Relaxed point defects in KPt5 (P6/mmm)

Each is one defect in a periodic cell, named by the atoms that it adds and removes. Nearby atoms may have rearranged, and its site needn't be the most stable one. Unless it was free, the lattice is the bulk crystal's, which may come from another functional.

One interstitial C atom (CK3Pt15), relaxed in r2SCAN with the lattice free:
19
Lattice="2.8443 -4.9264 -4.2398 -2.8441 -4.9264 -8.4798 5.6885 -0.0001 -8.4798" pbc="T T T"
Pt 4.393 -7.593 -18.981
Pt 2.847 -8.582 -16.955
K 2.847 -5.128 -16.955
Pt 5.692 -6.683 -16.858
Pt 4.01 -7.654 -14.835
C 5.692 -6.683 -14.835
Pt 2.625 -8.196 -12.715
Pt 0.003 -6.683 -12.715
K 2.923 -4.997 -12.715
Pt 5.83 -5.103 -10.689
Pt 4.529 -2.727 -10.595
Pt 1.44 -7.353 -10.501
Pt -0.135 -5.103 -10.502
Pt 2.847 -1.756 -8.572
K 2.772 -4.997 -8.475
Pt 0.003 -4.741 -6.355
Pt 4.146 -2.666 -6.449
Pt 1.41 -2.426 -6.449
Pt 0.226 -3.27 -4.235
